Relaxed crystal structures

La15Cu16GaO48 (Cm), relaxed in r2SCAN+U:
{"group": "Cm", "cell": {"a": 15.461, "b": 15.442, "c": 10.91, "beta": 134.8}, "sites": [["La", "2a", 0, 0, 0], ["La", "2a", 0.0005, 0, 0.5106], ["La", "2a", 0.2382, 0, 0.4875], ["La", "2a", 0.2601, 0, 0.0158], ["La", "2a", 0.5043, 0, 0.5101], ["La", "2a", 0.7405, 0, 0.495], ["La", "2a", 0.7539, 0, 0.0122], ["La", "4b", 0.2504, 0.2518, 0.4886], ["La", "4b", 0.2565, 0.2487, 0.996], ["La", "4b", 0.498, 0.2484, 0.9886], ["La", "4b", 0.4988, 0.2516, 0.4862], ["Cu", "4b", 0.0022, 0.3753, 0.2507], ["Cu", "4b", 0.0026, 0.1237, 0.75], ["Cu", "4b", 0.2458, 0.3781, 0.2481], ["Cu", "4b", 0.2505, 0.126, 0.2469], ["Cu", "4b", 0.2506, 0.3742, 0.7507], ["Cu", "4b", 0.2584, 0.1236, 0.7554], ["Cu", "4b", 0.4981, 0.128, 0.7448], ["Cu", "4b", 0.4998, 0.376, 0.2476], ["Ga", "2a", 0.4885, 0, 0.9161], ["O", "2a", 0.2817, 0, 0.2835], ["O", "2a", 0.3264, 0, 0.8121], ["O", "2a", 0.4617, 0, 0.7109], ["O", "2a", 0.4789, 0, 0.2438], ["O", "2a", 0.7787, 0, 0.776], ["O", "2a", 0.7829, 0, 0.2898], ["O", "2a", 0.9649, 0, 0.7118], ["O", "2a", 0.9736, 0, 0.2112], ["O", "4b", 0.0272, 0.2481, 0.2836], ["O", "4b", 0.0363, 0.249, 0.7873], ["O", "4b", 0.0956, 0.4046, 0.995], ["O", "4b", 0.1151, 0.3883, 0.5033], ["O", "4b", 0.1193, 0.1035, 0.5021], ["O", "4b", 0.119, 0.1058, 0.9987], ["O", "4b", 0.1338, 0.1124, 0.2636], ["O", "4b", 0.1371, 0.3923, 0.7765], ["O", "4b", 0.1397, 0.1023, 0.7694], ["O", "4b", 0.1452, 0.3813, 0.2917], ["O", "4b", 0.219, 0.2485, 0.7202], ["O", "4b", 0.2188, 0.2521, 0.21], ["O", "4b", 0.3591, 0.3654, 0.2206], ["O", "4b", 0.3647, 0.1478, 0.7241], ["O", "4b", 0.367, 0.1397, 0.2311], ["O", "4b", 0.3681, 0.3582, 0.7333], ["O", "4b", 0.383, 0.1474, 0.0022], ["O", "4b", 0.3852, 0.358, 0.9986], ["O", "4b", 0.3862, 0.1447, 0.4968], ["O", "4b", 0.3877, 0.3577, 0.4989]]}

La15Cu16O45(BO3) (Cm), relaxed in r2SCAN+U:
{"group": "Cm", "cell": {"a": 15.598, "b": 15.381, "c": 10.886, "beta": 134.87}, "sites": [["La", "2a", 0, 0, 0], ["La", "2a", -0.0027, 0, 0.5108], ["La", "2a", 0.23, 0, 0.4968], ["La", "2a", 0.251, 0, -0.0033], ["La", "2a", 0.4915, 0, 0.496], ["La", "2a", 0.7314, 0, 0.4867], ["La", "2a", 0.7651, 0, 0.0054], ["La", "4b", 0.238, 0.2518, 0.4832], ["La", "4b", 0.2452, 0.2485, 0.9936], ["La", "4b", 0.484, 0.2449, 0.9855], ["La", "4b", 0.4915, 0.2506, 0.4857], ["Cu", "4b", -0.0084, 0.3768, 0.2438], ["Cu", "4b", -0.0087, 0.1254, 0.7453], ["Cu", "4b", 0.2399, 0.3801, 0.247], ["Cu", "4b", 0.2408, 0.1264, 0.242], ["Cu", "4b", 0.2414, 0.3749, 0.745], ["Cu", "4b", 0.2415, 0.125, 0.7442], ["Cu", "4b", 0.4853, 0.1293, 0.7377], ["Cu", "4b", 0.492, 0.3739, 0.2435], ["B", "2a", 0.5459, 0, 0.9165], ["O", "2a", 0.2712, 0, 0.2844], ["O", "2a", 0.2546, 0, 0.7556], ["O", "2a", 0.4598, 0, 0.7341], ["O", "2a", 0.4665, 0, 0.237], ["O", "2a", 0.7759, 0, 0.7812], ["O", "2a", 0.7821, 0, 0.3075], ["O", "2a", 0.9562, 0, 0.7064], ["O", "2a", 0.9787, 0, 0.2191], ["O", "4b", 0.0142, 0.2505, 0.2734], ["O", "4b", 0.0262, 0.2507, 0.7885], ["O", "4b", 0.0944, 0.4197, 0.9885], ["O", "4b", 0.1087, 0.3906, 0.4972], ["O", "4b", 0.1069, 0.1109, 0.4921], ["O", "4b", 0.1143, 0.1045, 0.9943], ["O", "4b", 0.1251, 0.1155, 0.2592], ["O", "4b", 0.1225, 0.393, 0.7628], ["O", "4b", 0.1207, 0.1108, 0.7548], ["O", "4b", 0.1323, 0.3797, 0.2785], ["O", "4b", 0.2099, 0.2509, 0.7153], ["O", "4b", 0.205, 0.2547, 0.194], ["O", "4b", 0.3529, 0.3684, 0.22], ["O", "4b", 0.3534, 0.1468, 0.7208], ["O", "4b", 0.3606, 0.1388, 0.2339], ["O", "4b", 0.3613, 0.3577, 0.7345], ["O", "4b", 0.3652, 0.1439, -0.0067], ["O", "4b", 0.373, 0.359, 0.9944], ["O", "4b", 0.3736, 0.1453, 0.4919], ["O", "4b", 0.3747, 0.3529, 0.4941]]}

La15Cu16AuO48 (Cm), relaxed in r2SCAN+U:
{"group": "Cm", "cell": {"a": 15.501, "b": 15.493, "c": 10.983, "beta": 134.83}, "sites": [["La", "2a", 0, 0, 0], ["La", "2a", 0.0062, 0, 0.4896], ["La", "2a", 0.2355, 0, 0.0012], ["La", "2a", 0.2671, 0, 0.5122], ["La", "2a", 0.5088, 0, 0.4982], ["La", "2a", 0.7415, 0, 0.9992], ["La", "2a", 0.7689, 0, 0.5032], ["La", "4b", 0.0283, 0.2503, 0.5227], ["La", "4b", 0.0347, 0.2535, 0.0268], ["La", "4b", 0.2739, 0.2547, 0.0158], ["La", "4b", 0.2824, 0.2506, 0.5241], ["Cu", "4b", 0.0161, 0.3748, 0.7588], ["Cu", "4b", 0.0177, 0.125, 0.7595], ["Cu", "4b", 0.0189, 0.1261, 0.2596], ["Cu", "4b", 0.0244, 0.3732, 0.2682], ["Cu", "4b", 0.2661, 0.1286, 0.7515], ["Cu", "4b", 0.269, 0.1252, 0.2616], ["Cu", "4b", 0.269, 0.3747, 0.2604], ["Cu", "4b", 0.2686, 0.3762, 0.7621], ["Au", "2a", 0.4299, 0, 0.0071], ["O", "2a", 0.0171, 0, 0.7281], ["O", "2a", 0.0331, 0, 0.2503], ["O", "2a", 0.2672, 0, 0.2856], ["O", "2a", 0.2688, 0, 0.762], ["O", "2a", 0.5155, 0, 0.7262], ["O", "2a", 0.5479, 0, 0.2601], ["O", "2a", 0.7685, 0, 0.797], ["O", "2a", 0.7825, 0, 0.2979], ["O", "4b", 0.0052, 0.2511, 0.2745], ["O", "4b", 0.0166, 0.2488, 0.7846], ["O", "4b", 0.1263, 0.1108, 0.01], ["O", "4b", 0.1266, 0.1164, 0.508], ["O", "4b", 0.1318, 0.3879, 0.5127], ["O", "4b", 0.1406, 0.3778, 0.0097], ["O", "4b", 0.1529, 0.3599, 0.7799], ["O", "4b", 0.1563, 0.1448, 0.2855], ["O", "4b", 0.1599, 0.3535, 0.2902], ["O", "4b", 0.1607, 0.1386, 0.7925], ["O", "4b", 0.2687, 0.2518, 0.7373], ["O", "4b", 0.2722, 0.2492, 0.2347], ["O", "4b", 0.37, 0.1205, 0.7121], ["O", "4b", 0.3798, 0.3924, 0.7348], ["O", "4b", 0.3818, 0.1051, 0.233], ["O", "4b", 0.3827, 0.3921, 0.236], ["O", "4b", 0.4069, 0.1387, 0.5086], ["O", "4b", 0.407, 0.3605, 0.5117], ["O", "4b", 0.4077, 0.3599, 0.0111], ["O", "4b", 0.4146, 0.1285, 0.0084]]}

La15AgCu16O48 (Cm), relaxed in r2SCAN+U:
{"group": "Cm", "cell": {"a": 15.484, "b": 15.469, "c": 10.98, "beta": 134.86}, "sites": [["La", "2a", 0, 0, 0], ["La", "2a", 0.0031, 0, 0.4883], ["La", "2a", 0.2384, 0, -0.0028], ["La", "2a", 0.2632, 0, 0.511], ["La", "2a", 0.5061, 0, 0.498], ["La", "2a", 0.7401, 0, 0.9985], ["La", "2a", 0.7647, 0, 0.502], ["La", "4b", 0.0253, 0.2503, 0.5214], ["La", "4b", 0.0307, 0.2537, 0.0253], ["La", "4b", 0.2705, 0.2549, 0.015], ["La", "4b", 0.2792, 0.2501, 0.5227], ["Cu", "4b", 0.0134, 0.375, 0.7583], ["Cu", "4b", 0.0154, 0.1248, 0.7591], ["Cu", "4b", 0.0159, 0.126, 0.2583], ["Cu", "4b", 0.0205, 0.3738, 0.2657], ["Cu", "4b", 0.2637, 0.1281, 0.7524], ["Cu", "4b", 0.2661, 0.1247, 0.2602], ["Cu", "4b", 0.2659, 0.3748, 0.2595], ["Cu", "4b", 0.2662, 0.3763, 0.7614], ["Ag", "2a", 0.4378, 0, 0.0041], ["O", "2a", 0.0167, 0, 0.7279], ["O", "2a", 0.0293, 0, 0.2481], ["O", "2a", 0.2657, 0, 0.2888], ["O", "2a", 0.2632, 0, 0.7665], ["O", "2a", 0.5131, 0, 0.7255], ["O", "2a", 0.5415, 0, 0.2575], ["O", "2a", 0.7656, 0, 0.7956], ["O", "2a", 0.7792, 0, 0.2976], ["O", "4b", 0.0025, 0.2513, 0.2733], ["O", "4b", 0.0137, 0.2488, 0.7851], ["O", "4b", 0.1261, 0.1091, 0.0091], ["O", "4b", 0.125, 0.116, 0.5076], ["O", "4b", 0.1293, 0.3883, 0.511], ["O", "4b", 0.137, 0.3793, 0.009], ["O", "4b", 0.1496, 0.3598, 0.7781], ["O", "4b", 0.1524, 0.1446, 0.2826], ["O", "4b", 0.1565, 0.354, 0.2889], ["O", "4b", 0.1569, 0.1402, 0.7897], ["O", "4b", 0.2672, 0.2516, 0.7369], ["O", "4b", 0.2684, 0.2491, 0.2327], ["O", "4b", 0.3685, 0.1187, 0.7148], ["O", "4b", 0.3783, 0.3929, 0.7357], ["O", "4b", 0.3789, 0.105, 0.2329], ["O", "4b", 0.38, 0.3919, 0.2358], ["O", "4b", 0.4033, 0.1395, 0.5079], ["O", "4b", 0.4037, 0.36, 0.5109], ["O", "4b", 0.4042, 0.36, 0.01], ["O", "4b", 0.4106, 0.1283, 0.0081]]}

La15Cu16AlO48 (Cm), relaxed in r2SCAN+U:
{"group": "Cm", "cell": {"a": 15.455, "b": 15.437, "c": 10.915, "beta": 134.83}, "sites": [["La", "2a", 0, 0, 0], ["La", "2a", 0.0007, 0, 0.5113], ["La", "2a", 0.2373, 0, 0.4866], ["La", "2a", 0.2604, 0, 0.0168], ["La", "2a", 0.5045, 0, 0.511], ["La", "2a", 0.7406, 0, 0.4958], ["La", "2a", 0.7547, 0, 0.0133], ["La", "4b", 0.2502, 0.252, 0.4884], ["La", "4b", 0.2568, 0.2485, 0.9966], ["La", "4b", 0.4978, 0.2481, 0.9888], ["La", "4b", 0.4992, 0.2519, 0.4869], ["Cu", "4b", 0.0023, 0.3753, 0.2515], ["Cu", "4b", 0.0029, 0.1236, 0.7504], ["Cu", "4b", 0.2448, 0.3786, 0.2473], ["Cu", "4b", 0.2506, 0.1262, 0.2472], ["Cu", "4b", 0.2507, 0.3741, 0.7513], ["Cu", "4b", 0.2598, 0.1227, 0.7567], ["Cu", "4b", 0.4981, 0.1284, 0.7453], ["Cu", "4b", 0.4998, 0.376, 0.2479], ["Al", "2a", 0.4893, 0, 0.9076], ["O", "2a", 0.2816, 0, 0.2839], ["O", "2a", 0.3338, 0, 0.8141], ["O", "2a", 0.4612, 0, 0.7131], ["O", "2a", 0.4794, 0, 0.246], ["O", "2a", 0.7785, 0, 0.7762], ["O", "2a", 0.7831, 0, 0.291], ["O", "2a", 0.9651, 0, 0.7124], ["O", "2a", 0.9745, 0, 0.2117], ["O", "4b", 0.0269, 0.2481, 0.2838], ["O", "4b", 0.0367, 0.2488, 0.7879], ["O", "4b", 0.0922, 0.4074, 0.9937], ["O", "4b", 0.1151, 0.388, 0.5042], ["O", "4b", 0.1196, 0.1034, 0.5027], ["O", "4b", 0.1192, 0.1058, 0.999], ["O", "4b", 0.1339, 0.1129, 0.2638], ["O", "4b", 0.1372, 0.3925, 0.7775], ["O", "4b", 0.1405, 0.1017, 0.77], ["O", "4b", 0.1454, 0.3812, 0.2928], ["O", "4b", 0.2194, 0.2482, 0.7215], ["O", "4b", 0.2184, 0.2525, 0.2095], ["O", "4b", 0.3586, 0.3659, 0.2203], ["O", "4b", 0.3648, 0.1488, 0.7239], ["O", "4b", 0.3671, 0.1398, 0.2316], ["O", "4b", 0.3682, 0.3584, 0.7338], ["O", "4b", 0.3831, 0.1471, 0.0031], ["O", "4b", 0.3854, 0.3581, 0.999], ["O", "4b", 0.3865, 0.1448, 0.4972], ["O", "4b", 0.3876, 0.3579, 0.499]]}

La15Cu16PdO48 (Cm), relaxed in r2SCAN+U:
{"group": "Cm", "cell": {"a": 15.497, "b": 15.457, "c": 10.986, "beta": 134.94}, "sites": [["La", "2a", 0, 0, 0], ["La", "2a", 0.0026, 0, 0.4908], ["La", "2a", 0.2395, 0, -0.0002], ["La", "2a", 0.2625, 0, 0.5101], ["La", "2a", 0.5061, 0, 0.5], ["La", "2a", 0.7416, 0, 1.0008], ["La", "2a", 0.7625, 0, 0.502], ["La", "4b", 0.0257, 0.2501, 0.5235], ["La", "4b", 0.031, 0.254, 0.0264], ["La", "4b", 0.2714, 0.2551, 0.0176], ["La", "4b", 0.2792, 0.2497, 0.5231], ["Cu", "4b", 0.0138, 0.3752, 0.7601], ["Cu", "4b", 0.0155, 0.125, 0.7606], ["Cu", "4b", 0.0164, 0.1255, 0.2604], ["Cu", "4b", 0.0197, 0.373, 0.2654], ["Cu", "4b", 0.2649, 0.1283, 0.756], ["Cu", "4b", 0.2661, 0.1249, 0.2613], ["Cu", "4b", 0.2663, 0.3749, 0.2613], ["Cu", "4b", 0.2659, 0.3763, 0.7618], ["Pd", "2a", 0.4373, 0, 0.0044], ["O", "2a", 0.0163, 0, 0.7294], ["O", "2a", 0.0273, 0, 0.2453], ["O", "2a", 0.2664, 0, 0.2902], ["O", "2a", 0.2659, 0, 0.7815], ["O", "2a", 0.5145, 0, 0.7279], ["O", "2a", 0.532, 0, 0.246], ["O", "2a", 0.7666, 0, 0.7984], ["O", "2a", 0.7786, 0, 0.2995], ["O", "4b", 0.0055, 0.2505, 0.2794], ["O", "4b", 0.013, 0.2491, 0.7859], ["O", "4b", 0.126, 0.1092, 0.0104], ["O", "4b", 0.1269, 0.1127, 0.5107], ["O", "4b", 0.1295, 0.3907, 0.5111], ["O", "4b", 0.1391, 0.3786, 0.0108], ["O", "4b", 0.1492, 0.3595, 0.7781], ["O", "4b", 0.1526, 0.1439, 0.284], ["O", "4b", 0.1572, 0.3549, 0.2914], ["O", "4b", 0.157, 0.1411, 0.7913], ["O", "4b", 0.265, 0.2517, 0.7334], ["O", "4b", 0.2684, 0.2492, 0.2347], ["O", "4b", 0.3694, 0.1173, 0.7178], ["O", "4b", 0.3781, 0.3933, 0.7366], ["O", "4b", 0.3788, 0.1062, 0.2335], ["O", "4b", 0.381, 0.3919, 0.239], ["O", "4b", 0.4032, 0.1394, 0.5093], ["O", "4b", 0.4041, 0.3598, 0.5126], ["O", "4b", 0.4037, 0.3586, 0.0111], ["O", "4b", 0.4126, 0.1298, 0.0095]]}

La15AgCu16O48 (R32), relaxed in r2SCAN+U:
{"group": "R32", "cell": {"a": 10.995, "c": 26.34}, "sites": [["Ag", "3a", 0, 0, 0], ["La", "3b", 0, 0, 0.5], ["La", "6c", 0, 0, 0.2503], ["La", "9d", 0.5003, 0, 0], ["La", "9e", 0.4985, 0, 0.5], ["La", "18f", 0.5054, 0.0087, 0.2511], ["Cu", "6c", 0, 0, 0.1253], ["Cu", "6c", 0, 0, 0.3758], ["Cu", "18f", 0.5005, -0.0011, 0.1246], ["Cu", "18f", 0.5006, 0.0024, 0.3747], ["O", "9d", 0.2155, 0, 0], ["O", "9d", 0.7202, 0, 0], ["O", "18f", 0.2219, 0.4984, 0.0008], ["O", "9e", 0.2244, 0, 0.5], ["O", "9e", 0.7217, 0, 0.5], ["O", "18f", 0.2251, 0.5003, 0.4984], ["O", "18f", 0.7778, 0.0011, 0.2506], ["O", "18f", 0.2758, -0.0036, 0.2518], ["O", "18f", 0.7772, 0.5086, 0.2452], ["O", "18f", 0.2819, 0.5006, 0.2495]]}

La15AgCu16O48 (I4/mmm), relaxed in r2SCAN+U:
{"group": "I4/mmm", "cell": {"a": 10.93, "c": 15.366}, "sites": [["Ag", "2a", 0, 0, 0], ["La", "2b", 0, 0, 0.5], ["La", "4c", 0, 0.5, 0], ["La", "4d", 0, 0.5, 0.25], ["La", "4e", 0, 0, 0.251], ["La", "8f", 0.25, 0.25, 0.25], ["La", "8h", 0.249, 0.249, 0], ["Cu", "16n", 0, 0.2436, 0.1259], ["Cu", "16n", 0, 0.2517, 0.3765], ["O", "8i", 0.1926, 0, 0], ["O", "8j", 0.2735, 0.5, 0], ["O", "16m", 0.1266, 0.1266, 0.3643], ["O", "16m", 0.1282, 0.1282, 0.1488], ["O", "16n", 0, 0.2779, 0.2516], ["O", "32o", 0.1234, 0.3714, 0.108]]}
